Relaxed structures from a DFT study of the etch step (*Si)Si(OH)3 + HF(g) → *SiH + SiF(OH)3(g) (HF breaking the last Si-Si back bond; once the site has reacted with 2 H2O) on Si(111), with one H on each top Si atom

They can include metastable forms and reference structures, such as a clean host or a free molecule. Learned potentials proposed many of the starting structures, and made any amorphous part.

A slab (20 H and 53 Si atoms), relaxed in r2SCAN+rVV10 with the first 27 atoms held:
73
Lattice="11.531 0 0 -5.7655 9.9861 0 0 0 27.5" pbc="T T F"
H 1.922 1.11 6
H 5.765 1.11 6
H 9.609 1.11 6
H 0 4.438 6
H 3.844 4.438 6
H 7.687 4.438 6
H -1.922 7.767 6
H 1.922 7.767 6
H 5.766 7.767 6
Si 1.922 1.11 7.496
Si 5.765 1.11 7.496
Si 9.609 1.11 7.496
Si 0 4.438 7.496
Si 3.844 4.438 7.496
Si 7.687 4.438 7.496
Si -1.922 7.767 7.496
Si 1.922 7.767 7.496
Si 5.766 7.767 7.496
Si 0 0 8.28
Si 3.844 0 8.28
Si 7.687 0 8.28
Si -1.922 3.329 8.28
Si 1.922 3.329 8.28
Si 5.766 3.329 8.28
Si -3.844 6.657 8.28
Si 0 6.657 8.28
Si 3.844 6.657 8.28
Si 0 0.001 10.629
Si 3.845 0.003 10.625
Si 7.689 -0.001 10.629
Si -1.922 3.327 10.629
Si 1.922 3.328 10.635
Si 5.767 3.329 10.635
Si 0 6.656 10.623
Si 3.843 6.658 10.634
Si 7.685 6.658 10.624
Si 0 2.218 11.418
Si 3.846 2.22 11.424
Si 7.689 2.218 11.418
Si -1.923 5.548 11.407
Si 1.919 5.548 11.419
Si 5.767 5.549 11.422
Si -3.841 8.878 11.407
Si 0.001 8.875 11.407
Si 3.845 8.876 11.418
Si 3.853 2.086 13.772
Si 0.001 2.219 13.769
Si 7.688 2.215 13.769
Si -1.929 5.547 13.754
Si 1.807 5.605 13.764
Si 5.877 5.617 13.768
Si -3.836 8.881 13.754
Si 0.005 8.864 13.754
Si 3.848 8.874 13.769
H 3.875 3.425 14.383
H 2.964 4.91 14.353
H 4.702 4.965 14.367
Si 1.905 1.081 14.539
Si 5.793 1.064 14.537
Si 9.611 1.107 14.528
Si -0.045 4.437 14.535
Si 7.721 4.432 14.538
Si -1.92 7.764 14.522
Si 1.912 7.791 14.537
Si 5.792 7.806 14.536
H 1.904 1.064 16.034
H 5.792 1.053 16.032
H 9.611 1.107 16.023
H -0.052 4.445 16.031
H 7.734 4.441 16.033
H -1.92 7.765 16.017
H 1.898 7.799 16.032
H 5.802 7.81 16.032

A molecule (1 F, 3 H, 3 O and 1 Si atoms), relaxed in r2SCAN+rVV10:
8
pbc="F F F"
Si -0.074 0.053 -0.044
O -0.545 -0.322 1.456
H -1.376 -0.782 1.577
O 1.302 0.901 0.009
H 1.302 1.75 0.452
O 0.156 -1.301 -0.898
H 0.439 -1.228 -1.81
F -1.204 0.929 -0.742

A molecule (1 F, 3 H, 3 O and 1 Si atoms), relaxed in r2SCAN+rVV10:
8
pbc="F F F"
Si -0.159 -0.105 0.206
O 0.837 0.545 1.302
H 1.304 1.345 1.06
O 0.564 -0.878 -1.027
H 1.024 -1.698 -0.844
O -1.084 1.056 -0.437
H -1.481 0.888 -1.293
F -1.004 -1.155 1.034
